Relaxed point defects in Al3SbTe3 (Pna21)

Each is one defect in a periodic cell, named by the atoms that it adds and removes. Nearby atoms may have rearranged, and its site needn't be the most stable one. Unless it was free, the lattice is the bulk crystal's, which may come from another functional.

Al in place of one Te atom (Al25Sb8Te23, charge -1), loosely relaxed in r2SCAN+rVV10:
56
Lattice="-7.3721 0 6.9905 -7.3721 0 -6.9905 0 -16.9882 0" pbc="T T T"
Te -6.655 -0.837 -4.465
Sb -6.608 -5.32 -4.351
Al -6.873 -13.949 -4.337
Te -6.735 -9.657 -4.246
Al -7.722 -3.02 -3.565
Al -4.253 -1.01 -3.554
Al -4.451 -14.006 -3.517
Al -8.115 -11.877 -3.461
Al -8.009 -7.452 -3.49
Al -4.072 -5.392 -3.528
Te -7.96 -15.862 -1.103
Te -4.342 -9.458 -0.863
Te -7.84 -3.033 -0.859
Te -4.446 -1.086 -0.86
Sb -11.916 -13.853 -0.816
Sb -4.379 -13.833 -0.825
Sb -8.188 -11.594 -0.783
Te -11.715 -9.454 -0.829
Te -8.074 -7.393 -0.799
Te -11.529 -5.412 -0.841
Te -4.149 -5.413 -0.831
Te -11.722 -1.037 -0.842
Al -10.341 -15.848 -0.065
Al -10.369 -3.162 -0.059
Al -3.003 -3.146 -0.069
Al -3.04 -15.95 -0.01
Al -6.898 -13.777 -0.002
Al -14.069 -5.35 -0.035
Al -6.685 -5.288 -0.045
Al -14.465 -14.172 0.121
Al -10.7 -11.64 0.086
Al -3.238 -11.604 0.055
Al -14.098 -9.658 0.068
Al -6.727 -9.556 0.054
Te -6.649 -0.934 2.52
Te -10.158 -15.948 2.617
Te -10.419 -7.575 2.612
Te -3.037 -7.536 2.604
Sb -6.611 -5.345 2.635
Sb -10.277 -3.151 2.614
Sb -2.889 -3.11 2.604
Te -2.926 -15.839 2.666
Te -6.89 -13.918 2.669
Te -3.29 -11.479 2.744
Te -6.693 -9.594 2.743
Te -10.647 -11.674 2.758
Al -7.737 -3.075 3.446
Al -4.376 -13.747 3.505
Al -8.112 -11.71 3.528
Al -8.034 -7.441 3.528
Al -4.066 -5.358 3.459
Al -4.272 -1.018 3.476
Te -8.118 -16.195 5.892
Te -7.829 -3.087 6.143
Sb -8.09 -11.781 6.2
Te -8.08 -7.47 6.212

Al in place of one Te atom (Al25Sb8Te23, charge -3), relaxed in r2SCAN+rVV10:
56
Lattice="-7.3721 0 6.9905 -7.3721 0 -6.9905 0 -16.9882 0" pbc="T T T"
Al -6.665 -9.541 -6.137
Te -6.774 -0.895 -4.375
Te -6.956 -13.773 -4.327
Sb -6.78 -5.511 -4.347
Al -7.606 -10.937 -3.869
Al -7.751 -8.158 -3.815
Al -5.465 -9.452 -3.704
Al -4.473 -13.822 -3.561
Al -4.248 -5.416 -3.572
Al -7.755 -3.16 -3.592
Al -4.367 -1.071 -3.534
Sb -8.168 -11.613 -1.046
Te -8.045 -16.015 -0.88
Sb -11.844 -13.787 -0.88
Sb -4.509 -13.832 -0.882
Te -4.431 -9.447 -0.918
Te -8.142 -7.434 -0.9
Te -11.595 -5.435 -0.857
Te -4.221 -5.428 -0.865
Te -7.882 -3.117 -0.866
Te -11.917 -9.492 -0.842
Te -11.796 -1.08 -0.831
Te -4.407 -1.081 -0.836
Al -10.624 -11.53 -0.069
Al -6.777 -5.409 -0.055
Al -10.411 -3.213 -0.08
Al -3.039 -3.206 -0.05
Al -10.45 -15.88 -0.038
Al -3.062 -15.891 -0.013
Al -14.382 -13.78 -0.001
Al -7.054 -13.775 -0.031
Al -3.254 -11.632 -0.039
Al -6.883 -9.56 0.013
Al -14.141 -5.375 -0.023
Te -3.112 -11.578 2.609
Te -2.992 -7.662 2.59
Te -10.475 -7.593 2.569
Sb -6.626 -5.403 2.619
Sb -10.353 -3.196 2.603
Sb -2.959 -3.189 2.623
Te -6.768 -0.987 2.579
Te -10.377 -15.906 2.659
Te -3.006 -15.929 2.675
Te -6.883 -13.903 2.66
Te -10.545 -11.618 2.661
Te -6.67 -9.575 2.682
Al -4.333 -13.726 3.425
Al -4.05 -5.517 3.424
Al -7.808 -3.171 3.454
Al -4.369 -1.09 3.466
Al -8.022 -11.678 3.565
Al -8.054 -7.466 3.562
Te -8.05 -15.976 6.074
Te -7.882 -3.082 6.146
Sb -8.086 -11.474 6.209
Te -8.079 -7.483 6.188

Al in place of one Te atom (Al25Sb8Te23, charge +2, atomic moments summing to 0.4 μB), relaxed in r2SCAN+rVV10:
56
Lattice="-7.3721 0 6.9905 -7.3721 0 -6.9905 0 -16.9882 0" pbc="T T T"
Al -6.693 -1.147 -5.508
Sb -6.663 -5.34 -4.375
Te -6.638 -9.554 -4.285
Te -6.847 -13.916 -4.206
Al -7.892 -3.044 -3.79
Al -4.458 -0.967 -3.793
Al -4.303 -13.726 -3.47
Al -8.03 -11.641 -3.461
Al -8.079 -7.443 -3.481
Al -4.137 -5.397 -3.517
Te -7.847 -3.002 -1.027
Te -4.479 -1.069 -1.004
Te -7.953 -16.088 -0.93
Te -4.292 -9.466 -0.945
Te -11.675 -9.446 -0.931
Te -11.532 -5.469 -0.878
Sb -4.331 -13.857 -0.797
Sb -11.749 -13.834 -0.812
Sb -8.062 -11.651 -0.797
Te -8.096 -7.425 -0.805
Te -4.181 -5.476 -0.831
Te -11.757 -1.092 -0.669
Te -0.47 -16.342 -0.402
Al -6.734 -5.265 -0.111
Al -10.316 -3.265 -0.062
Al -3.157 -3.165 -0.087
Al -10.305 -15.877 0.041
Al -6.895 -13.918 0
Al -10.597 -11.566 0.029
Al -3.23 -11.58 0.046
Al -14.045 -9.607 0.016
Al -6.66 -9.541 0.025
Al -14.045 -5.442 -0.037
Al -3.088 -16.044 0.083
Al -14.228 -13.897 0.128
Te -3.062 -7.554 2.512
Te -10.452 -7.531 2.529
Sb -6.702 -5.292 2.597
Sb -10.353 -3.15 2.616
Sb -3.108 -3.101 2.599
Te -6.853 -0.837 2.629
Te -10.291 -15.841 2.724
Te -6.874 -13.911 2.707
Te -10.552 -11.479 2.715
Te -3.189 -11.535 2.727
Te -6.62 -9.529 2.709
Te -3.005 -15.968 2.769
Al -4.162 -5.435 3.427
Al -4.345 -13.781 3.507
Al -8.012 -11.642 3.484
Al -8.074 -7.427 3.474
Al -7.82 -3.038 3.486
Al -4.499 -1.037 3.543
Sb -8.086 -11.727 6.166
Te -8.115 -7.487 6.161
Te -7.885 -3.14 6.253

Al in place of one Te atom (Al25Sb8Te23, charge -2, atomic moments summing to 0.3 μB), loosely relaxed in r2SCAN+rVV10:
56
Lattice="-7.3721 0 6.9905 -7.3721 0 -6.9905 0 -16.9882 0" pbc="T T T"
Sb -6.618 -5.329 -4.356
Te -6.708 -0.735 -4.395
Al -6.968 -14.211 -4.28
Te -6.728 -9.678 -4.252
Al -4.555 -13.953 -3.575
Al -7.699 -2.999 -3.587
Al -8.019 -12.011 -3.541
Al -7.986 -7.475 -3.509
Al -4.078 -5.382 -3.538
Al -4.286 -0.965 -3.54
Te -7.998 -15.951 -0.95
Sb -4.405 -13.831 -0.856
Te -4.334 -9.466 -0.874
Te -7.845 -3.052 -0.865
Sb -11.908 -13.847 -0.831
Sb -8.176 -11.62 -0.838
Te -11.713 -9.465 -0.844
Te -8.062 -7.41 -0.813
Te -11.527 -5.406 -0.843
Te -4.151 -5.405 -0.836
Te -4.429 -1.067 -0.843
Te -11.745 -1.04 -0.831
Al -10.372 -3.149 -0.058
Al -3.007 -3.136 -0.059
Al -10.38 -15.851 0.001
Al -3.018 -15.912 -0.012
Al -6.918 -13.803 -0.002
Al -3.241 -11.624 0.044
Al -6.723 -9.59 0.031
Al -14.068 -5.347 -0.038
Al -6.691 -5.299 -0.047
Al -10.675 -11.648 0.069
Al -14.093 -9.666 0.073
Al -14.426 -14.087 0.181
Te -6.676 -0.933 2.527
Te -10.403 -7.559 2.607
Te -3.027 -7.52 2.599
Sb -6.613 -5.326 2.635
Sb -10.308 -3.122 2.622
Sb -2.889 -3.096 2.614
Te -10.191 -15.911 2.665
Te -2.917 -15.857 2.679
Te -6.864 -13.905 2.673
Te -10.611 -11.666 2.732
Te -3.227 -11.496 2.725
Te -6.655 -9.573 2.72
Al -4.343 -13.743 3.498
Al -8.088 -11.689 3.507
Al -8.013 -7.44 3.518
Al -4.061 -5.345 3.453
Al -7.762 -3.064 3.452
Al -4.295 -1.004 3.475
Te -8.097 -16.12 5.9
Sb -8.096 -11.759 6.17
Te -8.067 -7.468 6.201
Te -7.832 -3.076 6.153

Al in place of one Sb atom (Al25Sb7Te24, charge -1, atomic moments summing to 0.4 μB), loosely relaxed in r2SCAN+rVV10:
56
Lattice="-7.3721 0 6.9905 -7.3721 0 -6.9905 0 -16.9882 0" pbc="T T T"
Te -6.721 -0.826 -4.384
Te -6.893 -13.946 -4.33
Te -6.654 -9.599 -4.313
Al -6.608 -5.354 -4.331
Al -7.608 -3.117 -3.594
Al -4.353 -13.823 -3.541
Al -8.036 -11.685 -3.547
Al -7.952 -7.369 -3.534
Al -4.333 -1.064 -3.518
Al -4.203 -5.409 -3.446
Te -8.022 -16.049 -0.93
Sb -11.812 -13.842 -0.862
Sb -4.437 -13.841 -0.866
Sb -8.124 -11.638 -0.87
Te -11.706 -9.421 -0.917
Te -4.336 -9.428 -0.93
Te -8.109 -7.421 -0.794
Te -11.619 -5.404 -0.822
Te -4.146 -5.444 -0.751
Te -7.863 -3.083 -0.845
Te -11.781 -1.084 -0.804
Te -4.426 -1.075 -0.82
Al -10.402 -15.937 -0.007
Al -3.034 -15.941 -0.012
Al -14.347 -13.893 -0.033
Al -6.972 -13.887 -0.036
Al -10.657 -11.585 -0.037
Al -3.282 -11.585 -0.038
Al -14.092 -9.533 0.005
Al -6.723 -9.536 -0.009
Al -6.702 -5.319 -0.028
Al -10.386 -3.214 -0.038
Al -3.019 -3.171 -0.011
Al -14.167 -5.288 0.116
Te -3.029 -7.573 2.644
Te -10.408 -7.516 2.568
Sb -6.607 -5.33 2.642
Sb -10.343 -3.19 2.634
Te -6.705 -0.942 2.573
Te -10.302 -15.909 2.675
Te -2.971 -15.915 2.675
Te -6.896 -13.92 2.658
Te -10.587 -11.564 2.66
Te -3.205 -11.571 2.657
Te -6.648 -9.581 2.679
Sb -2.847 -3.15 2.655
Al -4.364 -13.813 3.455
Al -8.052 -11.668 3.458
Al -8.028 -7.419 3.497
Al -4.073 -5.376 3.487
Al -7.813 -3.098 3.461
Al -4.323 -1.096 3.494
Te -8.025 -16.051 6.053
Sb -8.118 -11.637 6.131
Te -7.891 -3.056 6.131
Te -8.107 -7.427 6.163

Te in place of one Sb atom (Al48Sb15Te49, charge +1), relaxed in r2SCAN+rVV10:
112
Lattice="14.7442 0 0 7.3721 0 -13.9809 0 16.9882 0" pbc="T T T"
Te 19.092 9.48 -11.464
Te 8.022 15.987 -11.463
Te 11.655 9.448 -11.424
Te 8.116 11.626 -11.366
Sb 15.477 11.62 -11.352
Sb 19.153 13.831 -11.353
Sb 11.804 13.872 -11.359
Te 15.376 16.029 -11.425
Te 11.769 1.068 -11.294
Te 19.148 1.065 -11.295
Te 7.86 3.082 -11.321
Te 15.231 3.076 -11.318
Te 11.545 5.414 -11.32
Te 18.91 5.419 -11.318
Te 8.111 7.422 -11.294
Te 15.448 7.43 -11.295
Al 10.382 3.179 -10.511
Al 17.754 3.172 -10.513
Al 6.688 5.312 -10.509
Al 14.07 5.314 -10.513
Al 6.668 9.474 -10.459
Al 14.05 9.552 -10.486
Al 10.725 11.62 -10.486
Al 17.998 11.595 -10.488
Al 6.903 13.935 -10.479
Al 14.34 13.876 -10.506
Al 10.385 15.938 -10.47
Al 17.748 15.934 -10.485
Te 6.736 0.936 -7.915
Te 14.108 0.934 -7.915
Te 10.425 7.557 -7.911
Te 17.797 7.557 -7.906
Sb 10.307 3.143 -7.846
Sb 17.678 3.142 -7.847
Sb 6.62 5.347 -7.846
Sb 13.996 5.349 -7.848
Te 6.67 9.569 -7.808
Te 14.031 9.566 -7.805
Te 10.594 11.566 -7.824
Te 17.967 11.554 -7.809
Te 6.908 13.909 -7.82
Te 14.276 13.916 -7.823
Te 10.34 15.92 -7.799
Te 17.718 15.914 -7.807
Al 4.359 1.066 -6.989
Al 11.735 1.07 -6.986
Al 7.778 3.096 -7.012
Al 15.147 3.096 -7.014
Al 4.088 5.39 -7.012
Al 11.465 5.391 -7.014
Al 8.055 7.411 -6.983
Al 15.419 7.425 -6.988
Al 8.064 11.665 -7.014
Al 15.425 11.666 -7.024
Al 4.357 13.814 -7.02
Al 11.747 13.827 -7.021
Te 4.316 9.429 -4.424
Te 11.681 9.43 -4.423
Sb 8.118 11.635 -4.352
Te 7.994 16.043 -4.434
Te 15.365 16.052 -4.42
Te 4.404 1.07 -4.304
Te 11.776 1.068 -4.303
Te 7.853 3.072 -4.328
Te 15.225 3.071 -4.328
Te 4.164 5.419 -4.326
Te 11.537 5.418 -4.329
Te 8.087 7.423 -4.301
Te 15.46 7.422 -4.3
Sb 15.491 11.634 -4.348
Sb 4.431 13.849 -4.349
Sb 11.801 13.85 -4.35
Al 3.008 3.175 -3.531
Al 10.38 3.174 -3.532
Al 6.692 5.314 -3.53
Al 14.064 5.313 -3.533
Al 6.691 9.554 -3.502
Al 14.06 9.553 -3.514
Al 3.28 11.592 -3.526
Al 10.651 11.596 -3.524
Al 6.961 13.888 -3.519
Al 14.335 13.888 -3.527
Al 3.002 15.933 -3.51
Al 10.371 15.932 -3.508
Te 6.738 0.929 -0.916
Te 14.107 0.932 -0.914
Sb 2.935 3.142 -0.864
Sb 10.303 3.14 -0.865
Sb 6.622 5.347 -0.863
Sb 13.99 5.344 -0.864
Te 3.059 7.562 -0.912
Te 10.422 7.554 -0.913
Te 6.658 9.565 -0.82
Te 14.021 9.558 -0.805
Te 3.224 11.551 -0.812
Te 10.59 11.561 -0.835
Te 6.903 13.917 -0.83
Te 14.279 13.931 -0.814
Te 2.974 15.92 -0.825
Te 10.346 15.915 -0.822
Al 0.678 11.665 -0.146
Al 4.369 13.826 -0.051
Al 4.36 1.068 -0.002
Al 11.726 1.066 0.001
Al 0.407 3.097 -0.027
Al 7.774 3.097 -0.024
Al 4.094 5.386 -0.026
Al 11.46 5.385 -0.025
Al 0.68 7.412 -0.011
Al 8.041 7.424 0
Al 8.052 11.664 -0.044
Al 11.727 13.811 -0.047

Sb in place of one Te atom (Al48Sb17Te47, charge -1), relaxed in r2SCAN+rVV10:
112
Lattice="14.7442 0 0 7.3721 0 -13.9809 0 16.9882 0" pbc="T T T"
Al 11.726 1.07 -13.959
Al 8.036 7.388 -13.965
Al 15.418 7.404 -13.979
Al 7.762 3.055 -13.892
Te 11.682 9.425 -11.407
Te 19.054 9.436 -11.407
Te 7.995 16.029 -11.409
Te 15.362 16.018 -11.406
Te 19.147 1.049 -11.29
Te 11.79 1.061 -11.283
Sb 7.761 2.899 -11.265
Te 15.234 3.067 -11.317
Te 11.55 5.383 -11.319
Te 18.904 5.421 -11.31
Te 8.064 7.403 -11.291
Te 15.463 7.419 -11.293
Sb 8.111 11.613 -11.342
Sb 15.484 11.621 -11.346
Sb 11.791 13.835 -11.341
Sb 19.176 13.836 -11.34
Al 10.267 3.15 -10.578
Al 6.739 5.196 -10.569
Al 17.765 3.176 -10.532
Al 14.06 5.309 -10.531
Al 6.696 9.527 -10.5
Al 14.059 9.543 -10.493
Al 10.641 11.586 -10.51
Al 18.014 11.59 -10.509
Al 6.967 13.867 -10.513
Al 14.318 13.864 -10.509
Al 10.381 15.935 -10.502
Al 17.744 15.918 -10.498
Te 6.732 0.906 -7.861
Te 14.105 0.927 -7.892
Sb 10.308 3.126 -7.88
Sb 17.678 3.133 -7.858
Sb 6.611 5.347 -7.878
Sb 13.986 5.338 -7.859
Te 10.421 7.538 -7.887
Te 17.787 7.536 -7.9
Te 6.666 9.554 -7.812
Te 14.036 9.554 -7.807
Te 10.589 11.556 -7.819
Te 17.964 11.555 -7.818
Te 6.9 13.898 -7.821
Te 14.27 13.898 -7.818
Te 10.352 15.907 -7.813
Te 17.716 15.899 -7.812
Al 4.348 1.053 -6.984
Al 11.717 1.069 -6.986
Al 7.779 3.106 -7.038
Al 15.151 3.096 -7.017
Al 4.103 5.374 -7.013
Al 11.453 5.356 -7.019
Al 8.032 7.399 -6.993
Al 15.409 7.407 -6.988
Al 8.053 11.651 -7.025
Al 15.428 11.653 -7.023
Al 4.368 13.804 -7.021
Al 11.735 13.807 -7.024
Te 4.312 9.429 -4.418
Te 11.685 9.43 -4.417
Sb 8.116 11.622 -4.353
Sb 15.487 11.623 -4.352
Sb 11.799 13.836 -4.352
Te 8.001 16.027 -4.413
Te 15.374 16.02 -4.427
Te 4.383 1.053 -4.301
Te 11.768 1.054 -4.3
Te 7.858 3.072 -4.34
Te 15.227 3.076 -4.336
Te 4.164 5.398 -4.326
Te 11.537 5.398 -4.332
Te 8.08 7.412 -4.302
Te 15.449 7.409 -4.304
Sb 4.427 13.838 -4.348
Al 3.004 3.162 -3.506
Al 10.377 3.161 -3.516
Al 6.691 5.302 -3.524
Al 14.056 5.306 -3.506
Al 6.692 9.543 -3.501
Al 14.063 9.543 -3.495
Al 3.272 11.588 -3.513
Al 10.644 11.588 -3.513
Al 6.957 13.869 -3.512
Al 14.327 13.87 -3.51
Al 3 15.914 -3.486
Al 10.378 15.915 -3.488
Te 14.081 0.94 -0.994
Te 6.731 0.933 -0.921
Sb 2.905 3.121 -0.853
Sb 6.612 5.334 -0.858
Sb 14.002 5.304 -0.852
Te 3.043 7.529 -0.914
Te 10.421 7.529 -0.922
Sb 10.311 3.121 -0.848
Te 6.665 9.549 -0.818
Te 14.041 9.544 -0.817
Te 3.216 11.556 -0.826
Te 10.591 11.554 -0.825
Te 6.901 13.901 -0.825
Te 14.279 13.904 -0.822
Te 2.976 15.908 -0.805
Te 10.337 15.896 -0.807
Al 11.747 1.041 -0.001
Al 7.78 3.09 -0.023
Al 4.078 5.359 -0.014
Al 11.474 5.371 -0.007
Al 0.678 11.648 -0.031
Al 8.054 11.652 -0.035
Al 4.364 13.806 -0.03
Al 11.742 13.805 -0.03
